Relaxed point defects in CaHf15O31 (P1)

Each is one defect in a periodic cell, named by the atoms that it adds and removes. Nearby atoms may have rearranged, and its site needn't be the most stable one. Unless it was free, the lattice is the bulk crystal's, which may come from another functional.

One O vacancy (Ca2Hf30O61), relaxed in r2SCAN:
93
Lattice="6.5257 7.9577 -0.0035 -0.0388 -0.0309 10.3552 6.9752 -8.0227 20.7081" pbc="T T T"
Hf 3.27 3.941 0.114
O 3.052 2.545 1.58
Hf 1.7 1.384 2.647
Hf 5.01 5.31 2.751
O 1.478 -0.451 3.817
O 4.768 3.548 3.86
Hf 3.2 3.887 5.295
Hf 6.518 7.911 5.288
O 1.97 -0.216 6.31
O 5.257 3.77 6.366
O 3.057 2.516 6.753
O 6.266 6.577 6.849
Hf 5.012 1.914 7.456
Hf 8.249 5.937 7.498
Hf 4.967 5.316 7.837
Hf 1.744 1.399 7.901
O 3.736 0.86 8.638
O 6.87 4.883 8.639
O 6.548 1.668 8.827
O 3.162 -2.518 8.948
O 1.63 -0.421 8.906
O 4.732 3.544 9.011
Hf 3.485 -0.619 10.061
Hf 6.741 3.379 10.075
Ca 6.731 -0.013 10.35
Hf 10.006 3.91 10.44
Ca 6.474 7.823 10.364
O 8.044 4.571 11.14
O 4.729 0.397 11.334
O 5.192 3.749 11.53
O 1.936 -0.319 11.595
O 6.982 1.902 11.65
O 3.732 -2.258 11.65
O 9.812 2.502 11.945
Hf 4.963 1.872 12.621
Hf 8.288 5.87 12.667
Hf 8.46 1.375 13.033
Hf 5.071 -2.764 13.159
O 6.901 4.763 13.718
O 3.597 0.848 13.826
O 8.225 -0.512 14.149
O 6.469 1.497 14.115
O 4.944 -4.475 14.212
O 3.196 -2.492 14.165
O 5.386 -1.188 14.412
O 8.653 2.76 14.541
Hf 3.453 -0.593 15.223
Hf 6.728 3.334 15.22
Hf 6.729 -0.106 15.622
Hf 9.944 3.862 15.724
O 4.79 0.466 16.348
O 8.009 4.473 16.362
O 8.738 -0.243 16.641
O 5.461 -4.254 16.677
O 6.984 1.718 16.713
O 3.694 -2.247 16.785
O 6.543 -1.488 17.112
O 9.807 2.483 17.169
Hf 8.481 -2.068 17.8
Hf 11.782 1.891 17.816
Hf 5.221 -2.634 18.243
Hf 8.48 1.35 18.235
O 7.183 -3.221 18.884
O 10.512 0.734 18.957
O 6.793 -6.366 19.186
O 8.339 -0.477 19.238
O 10.095 -2.421 19.282
O 4.985 -4.464 19.365
O 8.657 2.73 19.742
O 5.262 -1.383 19.759
Hf 6.978 -4.622 20.407
Hf 10.128 -0.633 20.434
O 8.257 -3.356 21.473
O 11.463 0.377 21.566
O 5.42 -4.215 21.885
O 7.188 -6.121 21.962
O 10.517 -2.271 21.973
O 8.616 -0.407 21.959
Hf 11.718 1.811 22.919
Hf 8.617 -2.143 23.072
O 7.043 -3.128 23.965
O 10.372 0.736 24.098
O 6.688 -6.481 24.447
O 10.022 -2.499 24.482
O 8.845 -5.155 24.806
O 12.181 -1.242 24.853
Hf 6.94 -4.642 25.549
Hf 10.237 -0.619 25.58
O 8.247 -3.483 26.617
O 11.541 0.49 26.666
O 7.226 -6.224 27.051
O 10.436 -2.299 27.1
O 8.893 -5.202 30.077
